Relaxed surfaces of TiO2 (Pbca)

Miller indices refer to the conventional cell with roughly a = 5.1 Å, b = 9.2 Å, c = 5.4 Å. A slab's termination, or an adsorbate's site, needn't be the most stable one. Unless it was free, the lattice is the bulk crystal's, which may come from another functional.

A (021) slab (48 O and 24 Ti atoms), relaxed in r2SCAN:
72
Lattice="5.1354 0 0 0 14.2627 0 0 0 24.1907" pbc="T T F"
O 2.28 6.9 7.412
O 0.287 14.031 7.412
O 3.387 3.411 7.463
O 4.316 10.542 7.463
O 0.918 4.32 8.008
O 1.65 11.451 8.008
O 2.727 0.836 8.168
O 4.976 7.967 8.168
Ti 1.974 2.664 8.321
Ti 0.823 6.227 8.271
Ti 0.593 9.795 8.321
Ti 1.745 13.358 8.271
O 0.17 2.041 8.824
O 2.398 9.172 8.824
Ti 4.448 0.313 8.874
Ti 4.408 3.824 8.915
Ti 3.255 7.444 8.874
Ti 3.295 10.955 8.915
O 4.171 5.694 8.966
O 3.532 12.825 8.966
O 1.64 6.511 9.809
O 0.928 13.643 9.809
O 2.758 3.157 9.853
O 4.945 10.289 9.853
O 4.193 0.547 10.896
O 0.207 3.926 10.862
O 3.51 7.678 10.896
O 2.36 11.057 10.862
O 1.608 1.406 11.645
O 0.96 8.537 11.645
Ti 1.806 3.28 11.714
Ti 1.896 6.816 11.744
Ti 0.762 10.411 11.714
Ti 0.672 13.947 11.744
O 2.765 5.065 11.836
O 4.938 12.196 11.836
Ti 4.464 4.487 12.446
O 0.197 6.238 12.355
Ti 3.239 11.618 12.446
O 2.371 13.37 12.355
Ti 3.329 0.891 12.477
O 3.528 2.765 12.546
Ti 4.374 8.023 12.477
O 4.176 9.897 12.546
O 4.928 0.246 13.329
O 0.943 3.625 13.295
O 2.775 7.377 13.329
O 1.625 10.756 13.295
O 2.378 1.014 14.338
O 0.19 8.145 14.338
O 4.207 4.792 14.382
O 3.496 11.923 14.382
O 1.604 5.609 15.224
O 0.964 12.74 15.224
Ti 0.727 0.348 15.276
Ti 0.687 3.859 15.316
Ti 1.841 7.479 15.276
Ti 1.88 10.99 15.316
O 4.965 2.131 15.367
O 2.738 9.262 15.367
Ti 3.161 1.508 15.87
Ti 3.391 5.076 15.92
Ti 4.542 8.639 15.87
Ti 4.312 12.207 15.92
O 2.409 3.336 16.022
O 0.159 10.467 16.022
O 3.485 6.983 16.183
O 4.218 14.114 16.183
O 1.748 0.761 16.728
O 0.82 7.892 16.728
O 4.848 4.403 16.779
O 2.855 11.534 16.779

A (031) slab (64 O and 32 Ti atoms), relaxed in r2SCAN:
96
Lattice="5.1354 0 0 0 18.7661 0 0 0 27.1488" pbc="T T F"
O 0.263 18.144 7.479
O 2.818 0.276 8.02
O 4.256 14.527 8.08
Ti 1.731 17.56 8.327
O 1.628 15.559 8.448
O 2.291 10.953 8.735
Ti 4.303 18.583 8.914
Ti 0.556 14.009 9.042
O 4.964 12.15 9.256
O 3.543 17.002 9.279
O 3.402 7.577 9.454
Ti 3.217 15.141 9.457
Ti 0.823 10.483 9.694
O 2.348 13.438 9.694
O 0.917 8.561 9.809
O 0.981 17.998 9.884
O 0.286 3.981 10.106
Ti 3.266 11.755 10.075
Ti 1.989 7.008 10.427
O 4.174 10.089 10.51
O 4.922 14.738 10.478
O 2.745 5.185 10.628
O 4.257 0.706 10.671
Ti 4.421 8.246 10.817
Ti 1.754 3.514 11.073
O 0.184 6.489 11.056
O 1.675 1.625 11.204
O 1.633 11.038 11.16
O 2.35 15.677 11.337
Ti 4.462 4.822 11.442
Ti 0.715 18.716 11.625
O 2.76 7.772 11.848
O 3.551 3.129 11.9
O 3.505 12.394 12.003
O 4.943 17.023 12.091
Ti 3.34 1.323 12.24
Ti 0.752 15.234 12.288
O 2.407 18.267 12.361
O 0.942 4.093 12.528
O 0.954 13.377 12.58
O 0.203 8.71 12.697
Ti 3.24 16.561 12.77
Ti 1.887 11.711 12.999
O 4.976 0.817 13.126
O 4.17 14.879 13.198
O 4.19 5.414 13.374
O 2.761 10.014 13.434
Ti 4.37 13.034 13.491
Ti 1.802 8.238 13.658
O 0.193 11.259 13.715
O 1.622 15.858 13.774
O 2.408 1.689 14.023
O 1.603 6.393 13.951
Ti 4.454 9.561 14.149
Ti 0.673 4.711 14.378
O 2.77 12.562 14.452
O 3.522 7.895 14.569
O 3.509 17.179 14.621
O 4.974 3.005 14.788
Ti 0.772 1.183 14.909
Ti 3.319 6.038 14.861
O 2.375 4.249 15.058
O 0.937 8.878 15.146
O 0.983 18.143 15.249
O 0.192 13.501 15.301
Ti 3.282 2.556 15.523
Ti 1.894 16.451 15.707
O 4.918 5.595 15.812
O 4.243 0.881 15.945
O 4.201 10.234 15.989
O 2.751 14.784 16.092
Ti 4.322 17.758 16.076
Ti 1.853 13.026 16.332
O 1.69 1.801 16.478
O 0.178 16.087 16.521
O 1.606 11.184 16.638
O 2.354 6.535 16.671
Ti 4.556 14.264 16.722
O 2.854 17.291 17.042
Ti 0.698 9.517 17.074
O 3.549 3.274 17.265
O 3.485 12.712 17.34
O 4.916 7.835 17.455
Ti 3.391 10.789 17.455
Ti 0.65 6.131 17.691
O 0.835 13.696 17.694
O 0.975 4.27 17.87
O 2.396 9.123 17.892
Ti 3.124 7.263 18.107
Ti 1.735 2.689 18.235
O 4.859 10.319 18.414
O 4.196 5.713 18.701
Ti 4.298 3.712 18.822
O 0.251 2.23 19.129
O 1.689 6.745 19.069
O 2.831 3.129 19.67

A (001) slab (32 O and 16 Ti atoms), relaxed in r2SCAN:
48
Lattice="5.1354 0 0 0 9.1885 0 0 0 24.5056" pbc="T T F"
O 0.563 4.524 7.185
O 2.005 9.118 7.185
O 2.962 2.497 7.407
O 4.741 7.091 7.407
Ti 4.506 3.375 7.915
Ti 3.197 7.97 7.915
Ti 2.1 1.301 8.455
Ti 0.468 5.896 8.455
O 0.363 2.085 8.731
O 2.204 6.679 8.731
O 3.586 0.102 9.054
O 4.117 4.696 9.054
O 0.971 0.058 10.076
O 1.597 4.653 10.076
O 2.875 2.172 10.178
O 4.828 6.766 10.178
Ti 4.549 1.147 10.45
Ti 3.154 5.741 10.45
Ti 1.919 3.361 11.324
Ti 0.648 7.956 11.324
O 0.253 2.444 11.529
O 2.314 7.039 11.529
O 3.503 4.497 11.716
O 4.201 9.091 11.716
O 0.935 4.497 12.789
O 1.633 9.091 12.789
O 2.821 2.444 12.976
O 4.882 7.039 12.976
Ti 4.487 3.361 13.181
Ti 3.216 7.956 13.181
Ti 1.981 1.147 14.056
Ti 0.586 5.741 14.056
O 0.308 2.172 14.328
O 2.26 6.766 14.328
O 3.538 0.058 14.429
O 4.165 4.653 14.429
O 1.018 0.102 15.452
O 1.549 4.696 15.452
O 2.931 2.085 15.775
O 4.772 6.679 15.775
Ti 4.668 1.301 16.051
Ti 3.036 5.896 16.051
Ti 1.938 3.375 16.591
Ti 0.63 7.97 16.591
O 0.394 2.497 17.099
O 2.173 7.091 17.099
O 3.131 4.524 17.32
O 4.572 9.118 17.32

A (121) slab (64 O and 32 Ti atoms), relaxed in r2SCAN:
96
Lattice="7.4914 0 0 -0.4507 11.8468 0 0 0 26.378" pbc="T T F"
O 4.295 7.219 7.484
O 5.344 9.597 7.566
O 5.338 0.558 7.759
O 5.327 3.916 7.979
O 6.85 6.28 8.154
Ti 5.86 7.934 8.248
Ti 4.108 10.783 8.246
O 2.678 2.877 8.419
O 2.651 9.292 8.396
O 2.283 11.807 8.418
Ti 6.819 4.602 8.839
O -0.063 2.473 8.902
Ti 3.222 7.476 8.871
O -0.134 11.823 8.91
Ti 1.635 1.508 8.999
Ti 1.116 10.378 9.003
Ti 4.037 3.794 9.222
O -0.059 8.854 9.154
Ti 6.188 1.027 9.259
O 3.2 5.559 9.293
O 4.769 7.918 9.794
O 4.77 11.104 9.875
O 4.746 2.093 10.14
O 0.729 4.863 10.246
O 5.733 4.705 10.321
O 1.868 7.37 10.403
O 1.421 10.241 10.748
O 1.877 1.52 10.812
Ti 0.451 8.389 11.021
Ti 2.362 5.496 11.06
O 3.217 3.853 11.157
O 6.741 0.633 11.368
O 6.746 7.011 11.441
O 6.311 9.496 11.596
Ti 3.705 2.07 11.736
Ti 6.967 5.076 11.707
Ti 5.002 8.045 11.845
Ti 5.208 10.976 11.811
O 3.844 9.483 11.925
O 3.86 0.124 12.069
O 3.863 6.461 12.053
Ti 0.625 1.516 12.323
O 7.299 3.21 12.283
Ti 2.267 10.552 12.502
O 1.206 5.508 12.644
O 1.276 8.768 12.728
O 0.755 11.576 13.089
O 2.284 2.202 13.213
O 4.757 2.518 13.165
O 5.835 4.991 13.289
O 5.313 7.799 13.65
O 5.384 11.059 13.734
Ti 4.323 6.015 13.876
O 7.233 1.51 14.095
Ti 6.415 3.204 14.055
O 3.181 4.596 14.309
O 2.727 10.106 14.325
O 2.746 7.084 14.453
Ti 1.588 8.521 14.533
Ti 3.336 2.65 14.642
Ti 1.382 5.591 14.567
Ti -0.377 11.491 14.671
O 0.279 7.071 14.782
O -0.157 9.556 14.937
O 0.3 4.088 15.01
O 3.823 0.867 15.221
Ti 4.227 11.071 15.318
Ti 6.139 8.178 15.357
O 5.163 3.2 15.566
O 5.169 6.326 15.63
O 4.722 9.197 15.975
O 1.308 0.015 16.057
O 5.861 11.704 16.132
O 2.295 2.627 16.238
O 1.82 5.463 16.503
O 1.821 8.649 16.584
Ti 0.853 3.693 17.119
O 3.39 11.007 17.085
Ti 3.003 0.926 17.156
O 6.649 7.713 17.224
Ti 5.405 3.212 17.379
Ti 5.474 6.188 17.375
Ti 0.222 0.119 17.539
O 7.104 2.247 17.476
O 6.724 4.744 17.468
Ti 3.368 9.09 17.507
O 4.363 1.843 17.959
O 4.307 4.76 17.96
O 3.939 7.275 17.982
Ti 2.481 5.784 18.132
Ti 0.73 8.633 18.13
O -0.26 10.287 18.224
O 1.714 0.804 18.399
O 1.703 4.162 18.619
O 1.245 6.97 18.812
O 2.295 9.347 18.894
